Relaxed point defects in In4Al2O9 (Cmcm)

Each is one defect in a periodic cell, named by the atoms that it adds and removes. Nearby atoms may have rearranged, and its site needn't be the most stable one. Unless it was free, the lattice is the bulk crystal's, which may come from another functional.

In in place of one O atom (Al12In25O53, charge +1), loosely relaxed in r2SCAN:
90
Lattice="-9.9629 0 0 -4.9815 8.6313 0 0 0 -12.1834" pbc="T T T"
In -9.961 0.008 -12.068
In -13.229 5.76 -12.122
In -6.699 5.759 -12.114
In -4.982 2.887 -12.018
O -11.519 4.636 -11.268
O -3.23 1.931 -11.151
O -8.41 4.646 -11.221
O -4.979 4.845 -11.16
O -9.963 7.644 -11.236
O -6.728 1.929 -11.149
O -13.235 7.715 -11.081
O -6.691 7.716 -11.08
In -9.96 2.98 -10.629
O -4.983 2.712 -9.271
Al -6.663 1.952 -9.194
Al -3.305 1.955 -9.196
O -9.968 5.436 -9.151
O -12.869 5.797 -9.203
O -7.042 5.796 -9.209
O -4.978 7.264 -9.154
Al -6.728 7.541 -9.154
In -9.964 7.641 -9.181
O -6.819 0.113 -9.135
O -3.146 0.116 -9.136
O -8.216 2.967 -9.111
O -1.755 2.982 -9.114
In -4.975 5.029 -9.11
Al -13.195 7.538 -9.143
Al -11.568 4.732 -8.886
Al -8.354 4.729 -8.938
In -10.013 1.085 -8.73
O -6.626 1.975 -7.249
O -3.33 1.976 -7.248
O -13.299 7.736 -7.171
O -6.624 7.738 -7.176
O -11.601 4.812 -7.077
O -8.324 4.813 -7.105
O -4.975 4.839 -7.06
O -9.963 7.635 -7.118
O -9.964 1.868 -6.85
In -6.666 0.036 -6.177
In -3.297 0.036 -6.182
In -8.23 2.885 -6.111
In -4.982 2.907 -6.109
In -1.734 2.881 -6.089
In -6.683 5.802 -6.061
In -13.247 5.804 -6.043
In -9.958 5.808 -5.985
In -9.96 0.022 -5.77
O -4.98 0.966 -5.156
O -9.96 3.838 -5.124
O -6.662 3.862 -5.003
O -3.305 3.859 -4.996
O -4.988 6.695 -5.032
O -11.632 6.776 -4.981
O -8.292 6.778 -4.982
O -8.194 1.01 -4.948
O -1.772 1.006 -4.944
O -9.964 0.238 -3.188
O -4.985 3.086 -3.169
Al -8.277 0.95 -3.073
Al -1.686 0.95 -3.07
In -4.984 0.973 -3.075
In -9.961 3.865 -3.138
Al -6.596 3.872 -3.102
Al -3.374 3.873 -3.099
O -13.099 5.671 -3.091
O -6.838 5.666 -3.087
O -9.964 6.015 -3.063
Al -11.631 6.738 -3.054
Al -8.298 6.737 -3.053
In -4.988 6.715 -2.951
O -11.795 8.534 -2.995
O -8.133 8.534 -2.986
O -8.057 2.77 -2.927
O -1.911 2.771 -2.924
O -6.471 3.932 -1.162
O -3.502 3.931 -1.168
O -8.373 0.872 -1.136
O -1.585 0.878 -1.13
O -9.955 3.811 -1.133
O -11.656 6.706 -1.117
O -8.272 6.701 -1.112
O -4.981 1.013 -0.988
O -4.986 6.757 -0.914
In -8.105 2.872 -0.472
In -1.859 2.881 -0.482
In -9.962 5.762 -0.127
In -3.293 0 -0.036
In -11.65 8.63 -0.039

In in place of one O atom (Al12In25O53, charge +3), loosely relaxed in r2SCAN:
90
Lattice="-9.9629 0 0 -4.9815 8.6313 0 0 0 -12.1834" pbc="T T T"
In -13.266 5.759 -12.157
In -6.658 5.759 -12.16
In -11.663 8.618 -12.137
In -8.263 8.617 -12.136
In -4.983 8.561 -12.133
In -4.983 2.87 -12.04
O -11.552 4.723 -11.373
O -8.372 4.726 -11.389
O -9.961 7.575 -11.23
O -6.744 1.944 -11.134
O -3.221 1.942 -11.133
O -4.981 4.825 -11.133
O -13.287 7.663 -11.052
O -6.641 7.659 -11.051
In -9.955 3.538 -10.738
O -4.981 2.634 -9.254
O -6.822 0.106 -9.167
O -3.134 0.108 -9.163
O -9.96 5.293 -9.169
O -13.019 5.823 -9.164
O -6.903 5.818 -9.16
In -9.96 7.619 -9.185
Al -6.644 1.921 -9.148
Al -3.318 1.921 -9.147
O -8.094 3.036 -9.072
O -1.865 3.032 -9.07
In -4.978 4.784 -9.083
Al -13.235 7.614 -9.101
Al -6.689 7.611 -9.104
O -4.981 8.22 -9.111
In -9.964 1.643 -9.044
Al -11.66 4.778 -8.788
Al -8.263 4.779 -8.779
O -6.622 1.917 -7.219
O -3.343 1.915 -7.218
O -13.263 7.639 -7.172
O -6.662 7.638 -7.171
O -9.963 7.573 -7.14
O -9.962 1.866 -7.045
O -11.611 4.823 -7.026
O -8.314 4.821 -7.02
O -4.981 4.798 -7.037
In -8.243 2.829 -6.094
In -1.721 2.83 -6.099
In -4.983 2.854 -6.056
In -11.646 8.624 -6.14
In -8.283 8.623 -6.14
In -13.254 5.764 -5.975
In -6.674 5.765 -5.972
In -4.983 8.609 -6.028
In -9.964 5.769 -5.94
O -4.985 0.906 -5.128
O -9.966 3.769 -5.103
O -4.983 6.721 -5.061
O -8.279 0.961 -4.987
O -1.69 0.962 -4.989
O -6.672 3.808 -4.995
O -3.292 3.807 -4.996
O -11.597 6.749 -4.945
O -8.335 6.751 -4.944
O -4.983 3.044 -3.186
O -9.966 0.222 -3.098
Al -8.302 0.92 -3.101
Al -1.667 0.921 -3.103
In -9.969 3.783 -3.095
Al -6.585 3.849 -3.115
Al -3.382 3.849 -3.114
O -13.107 5.647 -3.119
O -6.828 5.646 -3.12
Al -11.653 6.731 -3.057
Al -8.278 6.733 -3.057
In -4.987 0.942 -3.04
In -4.985 6.714 -2.997
O -11.816 8.533 -3.023
O -8.119 8.537 -3.02
O -8.062 2.743 -2.911
O -1.911 2.74 -2.908
O -9.965 5.938 -2.915
O -6.426 3.935 -1.191
O -3.537 3.934 -1.187
O -8.374 0.858 -1.082
O -1.59 0.858 -1.079
O -11.723 6.76 -1.139
O -8.205 6.762 -1.141
O -9.966 3.647 -1.026
O -4.982 6.71 -0.96
O -4.984 0.971 -0.947
In -8.019 2.843 -0.513
In -1.944 2.842 -0.504
In -9.963 5.845 -0.394

In in place of one O atom (Al12In25O53, charge +5), relaxed in r2SCAN:
90
Lattice="-9.9629 0 0 -4.9815 8.6313 0 0 0 -12.1834" pbc="T T T"
In -4.981 8.479 -12.157
In -4.983 2.866 -12.085
In -11.66 8.605 -12.143
In -8.267 8.606 -12.146
O -11.561 4.718 -11.466
O -8.363 4.717 -11.474
O -4.981 4.807 -11.154
O -9.96 7.549 -11.246
O -6.766 1.96 -11.118
O -3.199 1.959 -11.118
O -13.279 7.614 -11.066
O -6.647 7.612 -11.066
In -9.96 3.798 -10.66
O -4.981 8.351 -9.266
O -6.826 0.098 -9.187
O -3.129 0.099 -9.188
Al -6.658 1.899 -9.206
Al -3.303 1.897 -9.206
O -4.98 2.613 -9.245
O -11.539 2.999 -9.242
O -8.381 3.003 -9.241
In -9.96 7.643 -9.204
In -4.978 4.777 -9.119
O -9.96 5.345 -9.123
O -12.993 5.793 -9.137
O -6.925 5.79 -9.137
Al -13.237 7.609 -9.139
Al -6.686 7.608 -9.139
In -9.959 1.641 -8.708
Al -11.639 4.787 -8.688
Al -8.282 4.788 -8.685
O -6.746 2 -7.31
O -3.217 1.999 -7.311
O -9.962 7.567 -7.157
O -13.321 7.672 -7.215
O -6.605 7.671 -7.213
O -4.981 4.814 -7.078
O -11.601 4.766 -6.967
O -8.323 4.768 -6.964
O -9.963 1.913 -6.78
In -6.675 0.006 -6.203
In -3.291 0.007 -6.201
In -4.983 2.864 -6.164
In -13.259 5.771 -5.99
In -6.668 5.773 -5.988
In -8.228 2.846 -5.906
In -1.738 2.845 -5.908
In -9.965 5.797 -5.881
In -4.983 8.599 -5.896
O -4.985 0.942 -5.225
O -4.982 6.687 -5.068
O -8.226 0.927 -4.954
O -1.742 0.928 -4.953
O -9.966 3.833 -5.006
O -6.605 3.814 -4.992
O -3.361 3.814 -4.992
O -11.615 6.782 -4.961
O -8.316 6.784 -4.96
O -4.985 3.012 -3.15
O -9.967 0.207 -3.114
Al -8.293 0.901 -3.079
In -4.987 0.939 -3.083
Al -1.678 0.901 -3.078
Al -6.566 3.84 -3.115
Al -3.403 3.839 -3.115
O -13.099 5.634 -3.127
O -6.837 5.633 -3.128
Al -11.666 6.738 -3.072
Al -8.266 6.741 -3.072
In -9.968 3.767 -3.008
In -4.985 6.684 -3.016
O -11.795 8.54 -2.996
O -8.142 8.544 -2.993
O -8.062 2.733 -2.92
O -1.911 2.731 -2.916
O -9.966 5.934 -2.91
O -6.426 3.919 -1.201
O -3.539 3.918 -1.198
O -11.742 6.768 -1.159
O -8.186 6.768 -1.161
O -8.391 0.848 -1.042
O -1.572 0.85 -1.04
O -4.984 6.672 -0.992
O -4.986 0.97 -0.937
O -9.966 3.538 -0.929
In -7.997 2.823 -0.517
In -1.967 2.824 -0.511
In -9.964 5.881 -0.492
In -13.275 5.743 -0.023
In -6.652 5.743 -0.023

In in place of one O atom (Al12In25O53, charge -1), loosely relaxed in r2SCAN:
90
Lattice="-9.9629 0 0 -4.9815 8.6313 0 0 0 -12.1834" pbc="T T T"
In -0.002 0.003 -12.166
In -13.261 5.775 -12.173
In -6.668 5.775 -12.175
In -6.718 0.059 -12.122
In -3.25 0.06 -12.115
In -4.984 2.891 -12.135
O -9.967 7.897 -11.297
O -9.963 1.906 -11.23
O -4.984 4.809 -11.209
O -6.667 1.925 -11.049
O -3.303 1.927 -11.05
O -13.309 7.658 -11.032
O -6.616 7.653 -11.03
O -12.155 4.558 -10.818
O -7.774 4.562 -10.809
In -9.956 5.027 -10.402
In -9.963 2.192 -9.167
In -4.961 4.743 -9.156
In -9.937 7.46 -9.171
O -6.788 0.041 -9.113
O -3.147 0.053 -9.121
Al -6.567 1.799 -9.081
Al -3.399 1.801 -9.079
O -4.983 2.616 -9.133
Al -13.314 7.74 -9.084
Al -6.593 7.74 -9.084
O -4.973 8.56 -9.075
Al -11.994 4.63 -8.955
Al -7.907 4.643 -8.951
O -13.221 5.93 -8.955
O -7.922 2.88 -8.858
O -2.041 2.874 -8.852
O -6.666 5.926 -8.944
O -11.603 4.842 -7.19
O -8.313 4.843 -7.192
O -6.545 1.835 -7.107
O -3.426 1.828 -7.103
O -9.961 1.969 -7.083
O -4.972 4.741 -7.058
O -13.28 7.711 -7.132
O -6.645 7.718 -7.134
O -9.958 7.674 -7.027
In -8.231 2.85 -6.151
In -1.735 2.849 -6.16
In -9.962 0.043 -6.112
In -13.266 5.773 -6.09
In -9.96 5.778 -6.088
In -6.652 5.777 -6.103
In -4.982 2.868 -5.999
In -11.651 8.617 -6.027
In -8.275 8.618 -6.011
O -9.965 3.863 -5.151
O -4.983 6.735 -5.102
O -4.989 0.944 -5.032
O -8.333 0.982 -4.989
O -1.63 0.986 -4.989
O -6.688 3.864 -5.019
O -3.274 3.857 -5.015
O -11.613 6.67 -4.973
O -8.309 6.667 -4.973
Al -8.303 0.971 -3.053
Al -1.668 0.971 -3.052
O -8.078 2.763 -3.065
O -1.893 2.761 -3.058
O -4.985 3.159 -3.122
In -9.967 3.766 -3.126
Al -6.643 3.855 -3.064
Al -3.326 3.854 -3.063
O -6.813 5.649 -3.087
O -13.121 5.652 -3.096
Al -11.685 6.752 -3.103
Al -8.245 6.752 -3.103
O -11.83 8.544 -3.132
O -8.109 8.547 -3.141
O -9.967 0.244 -3.032
In -4.988 0.999 -3.013
In -4.986 6.738 -3.042
O -9.964 6.029 -2.916
O -11.816 6.838 -1.198
O -8.11 6.845 -1.197
O -8.29 0.956 -1.116
O -1.682 0.952 -1.112
O -9.965 3.708 -1.094
O -6.647 3.866 -1.126
O -3.326 3.867 -1.129
O -4.987 1.056 -1.012
O -4.983 6.734 -0.987
In -9.962 5.993 -0.621
In -8.246 2.878 -0.045
In -1.722 2.879 -0.045

In in place of one O atom (Al12In25O53, charge +2, atomic moments summing to 0.7 μB), loosely relaxed in r2SCAN:
90
Lattice="-9.9629 0 0 -4.9815 8.6313 0 0 0 -12.1834" pbc="T T T"
In -6.665 5.76 -12.15
In -13.257 5.758 -12.144
In -11.663 8.625 -12.15
In -8.259 8.626 -12.145
In -4.98 8.575 -12.117
In -4.983 2.872 -12.049
O -11.537 4.735 -11.35
O -8.383 4.763 -11.358
O -9.962 7.593 -11.233
O -6.729 1.936 -11.135
O -3.231 1.939 -11.134
O -4.979 4.824 -11.134
O -13.276 7.672 -11.048
O -6.648 7.669 -11.046
In -9.936 3.487 -10.721
O -6.822 0.105 -9.153
O -3.135 0.107 -9.155
Al -6.651 1.925 -9.158
Al -3.323 1.926 -9.155
O -4.986 2.644 -9.246
O -9.961 5.3 -9.154
O -13.007 5.817 -9.162
O -6.909 5.808 -9.155
In -9.96 7.617 -9.186
In -10.004 1.534 -9.055
O -8.085 3.045 -9.08
O -1.897 3.049 -9.07
In -4.975 4.8 -9.082
Al -13.222 7.595 -9.093
Al -6.702 7.589 -9.098
O -4.98 8.07 -9.064
Al -11.654 4.774 -8.795
Al -8.27 4.773 -8.788
O -6.619 1.918 -7.221
O -3.351 1.912 -7.219
O -13.244 7.633 -7.157
O -6.681 7.634 -7.159
O -9.963 1.851 -7.052
O -9.962 7.58 -7.137
O -11.61 4.826 -7.029
O -8.314 4.822 -7.025
O -4.979 4.804 -7.034
In -8.246 2.826 -6.115
In -1.722 2.828 -6.12
In -4.983 2.861 -6.06
In -11.644 8.626 -6.135
In -8.284 8.625 -6.134
In -13.249 5.763 -5.968
In -6.676 5.763 -5.969
In -4.982 8.601 -6.025
In -9.964 5.775 -5.947
O -4.985 0.913 -5.128
O -9.967 3.769 -5.125
O -4.983 6.718 -5.052
O -8.279 0.964 -4.992
O -1.689 0.966 -4.994
O -6.678 3.806 -4.996
O -3.288 3.805 -4.996
O -11.596 6.748 -4.944
O -8.332 6.75 -4.944
O -4.983 3.054 -3.185
O -9.966 0.223 -3.108
Al -8.303 0.925 -3.103
Al -1.663 0.929 -3.105
In -9.967 3.809 -3.123
Al -6.591 3.846 -3.11
Al -3.375 3.847 -3.109
O -13.105 5.648 -3.119
O -6.829 5.646 -3.118
Al -11.65 6.737 -3.056
Al -8.279 6.741 -3.056
In -4.985 0.947 -3.042
In -4.985 6.717 -2.983
O -11.816 8.537 -3.033
O -8.113 8.544 -3.032
O -8.058 2.739 -2.92
O -1.915 2.736 -2.918
O -9.964 5.977 -2.936
O -6.442 3.925 -1.186
O -3.522 3.928 -1.183
O -8.371 0.849 -1.094
O -1.586 0.86 -1.084
O -9.969 3.723 -1.081
O -11.722 6.763 -1.141
O -8.204 6.772 -1.146
O -4.981 0.974 -0.958
O -4.981 6.713 -0.946
In -8.055 2.847 -0.502
In -1.909 2.855 -0.493
In -9.959 5.846 -0.377

In in place of one O atom (Al12In25O53, charge +4, atomic moments summing to 0.7 μB), loosely relaxed in r2SCAN:
90
Lattice="-9.9629 0 0 -4.9815 8.6313 0 0 0 -12.1834" pbc="T T T"
In -13.264 5.746 -12.164
In -6.663 5.746 -12.164
In -11.664 8.615 -12.166
In -8.263 8.613 -12.167
In -4.982 8.525 -12.146
In -4.983 2.865 -12.048
O -11.556 4.705 -11.37
O -8.37 4.705 -11.38
O -9.961 7.58 -11.244
O -6.752 1.945 -11.129
O -3.211 1.942 -11.13
O -4.981 4.819 -11.139
O -13.279 7.649 -11.064
O -6.648 7.647 -11.063
In -9.959 3.6 -10.708
O -4.98 2.63 -9.268
O -6.827 0.103 -9.162
O -3.131 0.103 -9.16
Al -6.653 1.91 -9.182
Al -3.308 1.908 -9.182
O -9.96 5.308 -9.168
O -13.012 5.812 -9.158
O -6.908 5.809 -9.158
In -9.961 7.636 -9.201
O -4.981 8.283 -9.191
O -8.228 3.001 -9.141
O -1.729 2.998 -9.141
In -4.979 4.784 -9.091
Al -13.236 7.612 -9.123
Al -6.687 7.611 -9.124
In -9.96 1.648 -8.877
Al -11.649 4.785 -8.77
Al -8.273 4.786 -8.764
O -6.672 1.967 -7.264
O -3.292 1.965 -7.265
O -9.962 7.573 -7.157
O -13.294 7.658 -7.194
O -6.631 7.656 -7.193
O -11.613 4.795 -7.021
O -8.312 4.795 -7.017
O -4.981 4.809 -7.05
O -9.963 1.885 -6.911
In -6.669 0.001 -6.18
In -3.297 0 -6.18
In -4.982 2.865 -6.093
In -8.235 2.843 -6.01
In -1.73 2.843 -6.013
In -13.251 5.769 -5.979
In -6.676 5.77 -5.977
In -9.964 5.782 -5.939
In -4.983 8.605 -5.948
O -4.984 0.921 -5.183
O -9.967 3.806 -5.063
O -4.983 6.704 -5.061
O -8.246 0.952 -4.968
O -1.723 0.953 -4.969
O -6.65 3.815 -4.988
O -3.316 3.814 -4.988
O -11.596 6.761 -4.957
O -8.335 6.764 -4.956
O -4.984 3.033 -3.174
O -9.966 0.216 -3.112
Al -8.299 0.911 -3.084
In -4.986 0.942 -3.071
Al -1.671 0.912 -3.084
In -9.967 3.786 -3.06
Al -3.391 3.849 -3.108
Al -6.577 3.85 -3.11
O -13.104 5.644 -3.125
O -6.83 5.643 -3.127
Al -11.658 6.731 -3.063
Al -8.274 6.732 -3.063
In -4.985 6.7 -2.999
O -11.806 8.533 -2.998
O -8.129 8.537 -2.996
O -8.064 2.743 -2.905
O -1.907 2.741 -2.902
O -9.966 5.936 -2.91
O -6.434 3.927 -1.188
O -3.53 3.925 -1.185
O -8.392 0.859 -1.068
O -1.573 0.858 -1.067
O -11.729 6.747 -1.142
O -8.2 6.747 -1.144
O -4.985 0.977 -0.952
O -9.966 3.622 -0.981
O -4.984 6.685 -0.966
In -8.012 2.827 -0.514
In -1.952 2.826 -0.508
In -9.964 5.864 -0.416
